Relaxed surfaces of CdCaSSe (R3m)

Miller indices refer to the conventional cell with roughly a = 4.0 Å, c = 19.4 Å. A slab's termination, or an adsorbate's site, needn't be the most stable one. Unless it was free, the lattice is the bulk crystal's, which may come from another functional.

A (10-14) slab (5 Ca, 5 Cd, 5 S and 5 Se atoms), relaxed in r2SCAN+rVV10 with the first 4 atoms held:
20
Lattice="4.0346 0 0 0 7.9685 0 0 0 26.4562" pbc="T T F"
Se 0 0.042 13.179
Cd 2.017 1.999 13.205
S 0 3.914 13.261
Ca 2.017 5.884 13.277
Se 0 3.947 7.388
Ca 2.017 1.786 7.627
S 0 7.784 7.597
Cd 2.017 5.861 7.721
Cd 0 7.962 10.297
S 2.017 1.894 10.41
Ca 0 3.857 10.394
Se 2.017 5.974 10.418
Se 2.017 2.095 16.045
Cd 0 4.038 16.141
S 2.017 5.955 16.065
Ca 0 7.935 16.108
Cd 2.017 6.115 18.709
S 0 0.01 18.941
Ca 2.017 2.011 18.903
Se 0 4.182 18.999

A (11-20) slab (7 Ca, 7 Cd, 7 S and 7 Se atoms), relaxed in r2SCAN+rVV10:
28
Lattice="6.8717 0 0 -2.3688 6.5744 0 0 0 27.1237" pbc="T T F"
Se 4.673 1.471 7.279
Ca 1.972 3.295 7.559
S -0.309 4.94 7.551
Cd 4.469 6.515 7.847
Cd 5.569 3.164 9.222
Ca 0.945 6.552 9.432
S 1.065 1.654 9.499
Se 3.29 4.812 9.527
Se 4.647 1.68 11.491
Ca 2.03 3.243 11.578
S -0.209 4.977 11.562
Cd 4.478 6.535 11.612
Ca 3.317 0.004 13.562
S 1.005 1.616 13.562
Cd -1.195 3.34 13.562
Se 3.343 4.907 13.562
Ca 2.03 3.243 15.546
Cd 4.478 6.535 15.512
Se 4.647 1.68 15.633
S -0.209 4.977 15.562
S 1.065 1.654 17.625
Se 3.29 4.812 17.597
Ca 0.945 6.552 17.692
Cd 5.569 3.164 17.902
Cd 4.469 6.515 19.277
Ca 1.972 3.295 19.564
S -0.309 4.94 19.573
Se 4.673 1.471 19.845

A (10-17) slab (14 Ca, 14 Cd, 14 S and 14 Se atoms), relaxed in r2SCAN+rVV10 with the first 26 atoms held:
56
Lattice="8.0692 0 0 -2.0173 10.4049 0 0 0 30.2166" pbc="T T F"
Cd 0 5.442 11.852
Cd 4.035 5.442 11.852
Se 2.017 3.553 12.36
Se 6.052 3.553 12.36
Ca 0 1.532 13.034
Ca 4.035 1.532 13.034
S 0 10.038 13.554
S 4.035 10.038 13.554
Cd 2.017 8.18 14.023
Cd 6.052 8.18 14.023
Se 0 6.29 14.531
Se 4.035 6.29 14.531
Ca 2.017 4.27 15.204
Ca 6.052 4.27 15.204
S 0 2.37 15.725
S 4.035 2.37 15.725
Cd 2.017 0.513 16.194
Cd 6.052 0.513 16.194
Se 2.017 9.028 16.702
Se 6.052 9.028 16.702
Ca 0 7.008 17.375
Ca 4.035 7.008 17.375
S 2.017 5.108 17.896
S 6.052 5.108 17.896
Cd 0 3.25 18.365
Cd 4.035 3.25 18.365
Se 0.07 8.245 7.93
Se 3.968 8.228 7.934
Cd 6.046 9.64 8.014
Ca 6.067 6.354 8.736
Ca 2.003 6.368 8.755
S 0.008 4.468 9.249
S 4.029 4.524 9.229
Cd 2.086 2.785 9.791
Cd 5.983 2.788 9.792
Se -0.002 0.888 10.051
Se 4.037 0.879 10.126
Ca 0.067 9.199 10.738
Ca 3.968 9.192 10.735
S 2.015 7.297 11.413
S 6.055 7.342 11.398
Se 2.014 1.347 18.866
Se 6.054 1.39 18.884
Ca 2.1 9.743 19.595
Ca 5.967 9.735 19.595
S 4.027 7.738 20.07
S 0.002 7.81 20.185
Cd 2.091 5.901 20.404
Cd 5.985 5.932 20.394
Se -0.022 4.266 21.139
Se 4.069 4.177 21.18
Ca 2.003 2.233 21.612
Ca 6.064 2.101 21.686
S 0.024 0.36 22.223
S 4.008 0.372 22.219
Cd 0.005 9.373 22.178

A (10-11) slab (10 Ca, 10 Cd, 10 S and 10 Se atoms), relaxed in r2SCAN+rVV10 with the first 22 atoms held:
40
Lattice="6.8717 0 0 2.3688 7.7136 0 0 0 32.2134" pbc="T T F"
Cd 1.134 1.762 11.816
Cd 2.318 5.619 11.816
S 3.354 3.19 12.693
S 4.539 7.047 12.693
Ca 4.454 0.742 13.557
Ca 5.638 4.599 13.557
Se 6.921 2.095 14.387
Se 8.105 5.952 14.387
Cd 2.318 3.509 15.255
Cd 3.502 7.366 15.255
S 3.354 1.08 16.131
S 4.539 4.937 16.131
Ca 5.638 2.489 16.996
Ca 6.823 6.346 16.996
Se 1.234 3.842 17.826
Se 2.418 7.699 17.826
Cd 2.318 1.398 18.694
Cd 3.502 5.255 18.694
S 4.539 2.827 19.57
S 5.723 6.683 19.57
Ca 5.638 0.379 20.435
Ca 6.823 4.236 20.435
Se 7.369 6.223 7.368
Cd 1.338 4.073 8.59
Cd 2.431 7.484 8.582
S 1.98 1.525 9.116
S 3.517 5.26 9.451
Ca 5.78 6.716 9.831
Ca 4.352 2.822 10.176
Se 5.679 0.403 10.957
Se 6.851 4.183 10.959
Se 1.238 1.699 21.402
Se 2.389 5.617 21.364
Cd 4.788 7 21.978
Cd 3.258 3.175 22.751
S 5.553 4.647 22.926
S 4.535 0.681 23.087
Ca 6.642 2.342 23.81
Ca 7.793 5.87 23.812
Se 1.98 3.572 25.024
